CsGaBr3 (C2/m)

CsGaBr3 was modelled from RbGaCl3 (P-1; itself a constructed crystal) by replacing Cl by Br, then replacing Rb by Cs.

How was it computed?
Our DFT code relaxed the cell in r2SCAN, with our DFT code's soft PAW datasets, plane waves to 500 eV, Gaussian smearing of 0.02 eV. That geometry also served for the hybrid HSE06 (VASP). A copy was also relaxed with PBEsol (our DFT code).

Computing times, on virtual CPUs of a shared AMD EPYC server
Method | k-points | One run
r2SCAN (our DFT code) | 4×4×3 | 85 s on 1 CPU
PBEsol (our DFT code) | 4×4×3 | 41 s on 1 CPU
r2SCAN+D3(BJ) (GPAW) | 4×4×3 | not given
HSE06 (VASP) | 2×2×2 | not given
DD-r2SCANH (our DFT code) | 2×2×2 | 89 s on 1 CPU
One run is the wall time to compute the 10-atom cell from scratch, at fixed geometry with those k-points, plus any analysis of its bands, orbitals and charges, which differs between methods. One run of DD-r2SCANH (our DFT code) leaves out the run for its permittivity.

The formation energy's elemental references include the Br2 molecule.

What does the calculation predict?
Property | r2SCAN | HSE06 | PBEsol
Band gap (eV) | 3.44 | 4.02 | 2.90
Formation energy (eV/atom) | −1.559 | n/a | −1.392
Volume per atom (Å³) | 39.72 | n/a | 38.31
Mean static permittivity | 5.1 | n/a | 5.7

In r2SCAN the gap is nearly direct; the valence edge is mainly Br p; the conduction edge is mainly Ga s and Br p. The hybrid DD-r2SCANH in our DFT code disagrees on the band gap, giving 5.66 eV. The machine-learned potential PET-OMat-S disagrees on the volume per atom, giving 43.29 Å³. MS-PBEl in the program VASP has no result, as its relaxation didn't settle in 14 steps.

What is known of its stability?
At 0 K, r2SCAN finds no imaginary vibration at the zone centre.

Where are the atoms?
The crystal is monoclinic (C2/m). Its primitive cell in POSCAR format:
CsGaBr3
1.0
7.3952 -1.7069 -1.1249
-2.2634 7.3301 0.1209
-1.6025 2.8997 8.0499
Br Ga Cs
6 2 2
Direct
0.1894 0.8001 0.1922
0.8106 0.1999 0.8078
0.2599 0.2401 0.686
0.7401 0.7599 0.314
0.3001 0.6894 0.8078
0.6999 0.3106 0.1922
0.0697 0.4303 0.6477
0.9303 0.5697 0.3523
0.212 0.288 0.2227
0.788 0.712 0.7773